Relaxed surfaces of WSi2 (I4/mmm)

Miller indices refer to the conventional cell with roughly a = 3.2 Å, c = 7.8 Å. A slab's termination, or an adsorbate's site, needn't be the most stable one. Unless it was free, the lattice is the bulk crystal's, which may come from another functional.

A (001) slab with Si2 beyond the crystal's formula (14 Si and 6 W atoms), relaxed in r2SCAN:
20
Lattice="3.211 0 0 0 6.4219 0 0 0 27.7638" pbc="T T F"
Si 0 0 7.382
Si 1.605 1.548 8.659
Si 1.605 4.874 8.659
W 0 0 10.01
W 0 3.211 9.968
Si 1.605 1.629 11.255
Si 1.605 4.793 11.255
Si 0 0 12.594
Si 0 3.211 12.564
W 1.605 1.605 13.882
W 1.605 4.816 13.882
Si 0 0 15.199
Si 0 3.211 15.17
Si 1.605 1.582 16.509
Si 1.605 4.84 16.509
W 0 0 17.795
W 0 3.211 17.754
Si 1.605 1.663 19.104
Si 1.605 4.759 19.104
Si 0 3.211 20.382

A (001) slab (6 Si and 3 W atoms), relaxed in r2SCAN:
9
Lattice="3.211 0 0 0 3.211 0 0 0 25.1145" pbc="T T F"
Si 0 0 7.438
W 1.605 1.605 8.683
Si 0 0 9.955
Si 1.605 1.605 11.253
W 0 0 12.557
Si 1.605 1.605 13.861
Si 0 0 15.16
W 1.605 1.605 16.431
Si 0 0 17.677

A (001) slab with W beyond the crystal's formula (14 Si and 8 W atoms), relaxed in r2SCAN:
22
Lattice="4.541 0 0 0 4.541 0 0 0 29.0142" pbc="T T F"
Si 0 0 7.533
W 2.27 0 8.698
W 0 2.27 8.698
Si 2.27 2.27 9.809
Si 0 0 9.968
Si 2.27 0 11.227
Si 0 2.27 11.228
W 2.27 2.27 12.547
W 0 0 12.561
Si 2.27 0 13.837
Si 0 2.27 13.846
Si 0 0 15.177
Si 2.27 2.27 15.168
W 2.27 0 16.453
W 0 2.27 16.467
Si 0 0 17.788
Si 2.27 2.27 17.786
Si 2.27 0 19.046
Si 0 2.27 19.206
W 0 0 20.316
W 2.27 2.27 20.316
Si 2.27 0 21.482

A (001) slab with Si2 beyond the crystal's formula (8 Si and 3 W atoms), relaxed in r2SCAN:
11
Lattice="3.211 0 0 0 3.211 0 0 0 27.7638" pbc="T T F"
Si 0 0 7.354
Si 1.605 1.605 8.626
W 0 0 9.966
Si 1.605 1.605 11.261
Si 0 0 12.587
W 1.605 1.605 13.882
Si 0 0 15.177
Si 1.605 1.605 16.503
W 0 0 17.798
Si 1.605 1.605 19.138
Si 0 0 20.409
